Relaxed surfaces of W3Ti (Fm-3m)

Miller indices refer to the conventional cell with roughly a = 6.3 Å. A slab's termination, or an adsorbate's site, needn't be the most stable one. Unless it was free, the lattice is the bulk crystal's, which may come from another functional.

A (110) slab with Ti8 beyond the crystal's formula (Ti12W12), relaxed in r2SCAN:
24
Lattice="4.4687 0 0 0 6.3196 0 0 0 25.9117" pbc="T T F"
Ti 2.234 1.751 7.331
Ti 2.234 4.569 7.331
Ti 0 3.16 7.414
Ti 0 0 7.532
Ti 2.234 0 9.556
W 0 1.583 9.602
W 0 4.737 9.602
W 2.234 3.16 9.652
W 0 0 11.839
W 2.234 1.578 11.837
Ti 0 3.16 11.829
W 2.234 4.741 11.837
Ti 2.234 0 14.083
W 0 1.582 14.074
W 2.234 3.16 14.072
W 0 4.738 14.074
W 0 0 16.26
W 2.234 1.577 16.31
W 2.234 4.742 16.31
Ti 0 3.16 16.355
Ti 2.234 3.16 18.38
Ti 2.234 0 18.497
Ti 0 1.409 18.58
Ti 0 4.911 18.58

A (110) slab with Ti6W2 beyond the crystal's formula (Ti10W14), relaxed in r2SCAN:
24
Lattice="4.4687 0 0 0 6.3196 0 0 0 25.9117" pbc="T T F"
Ti 0 3.16 7.334
Ti 2.234 1.499 7.396
Ti 2.234 4.821 7.396
W 0 0 7.537
W 0 1.583 9.576
W 2.234 3.16 9.616
W 0 4.737 9.576
Ti 2.234 0 9.672
W 2.234 1.587 11.833
Ti 0 3.16 11.835
W 2.234 4.733 11.833
W 0 0 11.864
W 2.234 3.16 14.048
Ti 2.234 0 14.077
W 0 1.573 14.079
W 0 4.746 14.079
Ti 0 3.16 16.24
W 0 0 16.296
W 2.234 1.577 16.336
W 2.234 4.743 16.336
W 2.234 3.16 18.374
Ti 0 1.661 18.516
Ti 0 4.658 18.516
Ti 2.234 0 18.577

A (110) slab with Ti8 beyond the crystal's formula (Ti16W24), relaxed in r2SCAN:
40
Lattice="6.3196 0 0 0 8.9373 0 0 0 23.6773" pbc="T T F"
Ti 1.415 2.234 7.348
Ti 4.83 2.234 7.343
Ti 3.107 4.556 7.34
Ti 4.783 6.703 7.35
Ti 3.107 8.85 7.34
W 0.044 4.545 7.526
W 1.574 6.703 7.465
W 0.044 8.861 7.526
W 1.582 0.014 9.598
W 3.15 2.234 9.596
Ti 6.298 2.234 9.634
W 1.582 4.455 9.598
W 4.732 4.475 9.567
W 3.159 6.703 9.631
W 4.732 8.931 9.567
Ti 0.01 6.703 9.662
W 0 0 11.839
Ti 3.16 0 11.839
W 1.587 2.234 11.827
W 4.726 2.234 11.825
W 0 4.469 11.839
Ti 3.16 4.469 11.839
W 1.593 6.703 11.853
W 4.732 6.703 11.851
W 3.161 2.234 14.047
Ti 6.31 2.234 14.015
Ti 0.021 6.703 14.043
W 1.587 0.006 14.11
W 1.587 4.462 14.11
W 4.738 4.482 14.079
W 3.17 6.703 14.081
W 4.738 8.924 14.079
W 6.275 0.076 16.151
W 4.746 2.234 16.212
W 6.275 4.393 16.151
Ti 3.213 0.087 16.337
Ti 1.537 2.234 16.328
Ti 3.213 4.382 16.337
Ti 1.49 6.703 16.334
Ti 4.905 6.703 16.329
